Relaxed structures: P63/mmc Ti2AlN(10-10) on P63/mmc Ti2InN(10-10)

1 cell of Ti2AlN(10-10) on 1 of Ti2InN(10-10), with [1-210] along [1-210]; the film is strained by +3.0% and +2.9% in the plane and −0.9% along its normal. The learned potential PET-MAD placed the film on the substrate, for up to three pairs of terminations. DFT then relaxed up to 6 Å on each side of the interface, with the rest of the substrate held and the rest of the film rigid, and the same atoms of each slab alone.

The interface (10 Al, 10 In, 20 N and 40 Ti atoms), relaxed in r2SCAN+rVV10:
80
Lattice="3.0649 0 0 0 13.9992 0 0 0 40.32" pbc="T T F"
In 0.005 10.498 6.86
Ti 1.532 8.127 8.082
Ti 1.539 12.865 8.082
N 3.064 7.001 8.758
N 0.001 13.995 8.752
In 1.533 10.5 9.631
Ti 1.534 1.032 9.695
Ti 1.534 5.963 9.698
In 0.002 3.498 10.232
Ti 3.063 8.125 10.607
Ti 0.001 12.874 10.606
N 1.533 0.017 11.473
N 1.532 6.985 11.473
Ti 3.064 1.128 12.335
Ti 0.001 5.867 12.335
In 0 10.5 12.292
In 1.532 3.5 13.193
Ti 1.532 8.122 13.193
Ti 1.532 12.877 13.193
N 0 0 14.078
N 0 7 14.078
Ti 1.532 1.123 14.963
Ti 1.532 5.877 14.963
In 1.532 10.499 14.963
In 0 3.5 15.846
Ti 0 8.127 15.84
Ti 0 12.873 15.84
N 1.532 7.016 16.721
N 1.532 13.983 16.721
Ti 3.064 1.106 17.582
Ti 0 5.894 17.582
In 3.065 10.501 17.729
In 1.532 3.501 18.494
Ti 1.532 8.149 18.489
Ti 1.532 12.852 18.49
N 3.064 7.016 19.341
N 3.064 13.985 19.342
Ti 1.532 1.103 20.205
Ti 1.532 5.898 20.204
Al 1.532 10.502 20.371
Ti 3.064 8.204 21.073
Ti 3.064 12.798 21.075
In 3.064 3.501 21.175
N 1.532 7.016 21.933
N 1.532 13.987 21.935
Ti 3.064 1.136 22.81
Ti 3.064 5.866 22.808
Al 3.064 10.501 22.852
Ti 1.532 8.201 23.633
Ti 1.532 12.8 23.636
Al 1.532 3.5 23.745
N 3.064 7.025 24.495
N 3.064 13.978 24.497
Ti 1.531 1.173 25.344
Ti 1.532 5.829 25.34
Al 1.531 10.501 25.374
Al 3.064 3.501 26.182
Ti 3.064 8.193 26.192
Ti 3.064 12.809 26.194
N 1.532 0.004 27.04
N 1.532 7 27.036
Ti 3.063 1.164 27.888
Ti 0.001 5.837 27.883
Al 3.063 10.501 27.895
Al 1.53 3.5 28.665
Ti 1.532 8.175 28.731
Ti 1.533 12.826 28.735
N 0 7.009 29.573
N 0 13.987 29.577
Ti 1.531 1.2 30.381
Ti 1.532 5.799 30.378
Al 1.532 10.502 30.471
Al 3.064 3.501 31.102
Ti 0 8.085 31.304
Ti 0.002 12.912 31.309
N 1.534 0.024 32.186
N 1.534 6.974 32.183
Ti 0.002 1.224 32.765
Ti 0.006 5.773 32.761
Al 1.533 3.498 33.447

The strained slab of P63/mmc Ti2AlN(10-10) alone (10 Al, 10 N and 20 Ti atoms), relaxed in r2SCAN+rVV10:
40
Lattice="3.0649 0 0 0 13.9992 0 0 0 25.92" pbc="T T F"
Al 1.531 10.501 6.48
Ti 3.063 8.239 7.197
Ti 3.063 12.763 7.198
N 1.531 -0.001 7.801
N 1.531 7.004 7.799
Ti 3.063 1.079 8.704
Ti 3.063 5.923 8.702
Al 3.063 10.501 8.897
Al 1.531 3.501 9.531
Ti 1.531 8.217 9.598
Ti 1.531 12.784 9.6
N 3.063 0.008 10.425
N 3.063 6.994 10.422
Ti 1.53 1.18 11.264
Ti 1.531 5.822 11.261
Al 1.53 10.501 11.336
Al 3.063 3.5 12.057
Ti 3.063 8.175 12.11
Ti 3.063 12.826 12.113
N 1.53 0.003 12.963
N 1.53 6.999 12.959
Ti 3.062 1.163 13.811
Ti 3.064 5.837 13.806
Al 3.062 10.5 13.818
Al 1.529 3.5 14.588
Ti 1.53 8.174 14.654
Ti 1.532 12.826 14.658
N 3.064 7.008 15.496
N 3.064 13.986 15.5
Ti 1.53 1.199 16.304
Ti 1.531 5.799 16.301
Al 1.53 10.502 16.394
Al 3.063 3.5 17.024
Ti 3.064 8.085 17.227
Ti 0.001 12.911 17.232
N 1.533 0.023 18.109
N 1.533 6.973 18.106
Ti 0.001 1.223 18.688
Ti 0.005 5.772 18.683
Al 1.532 3.498 19.37
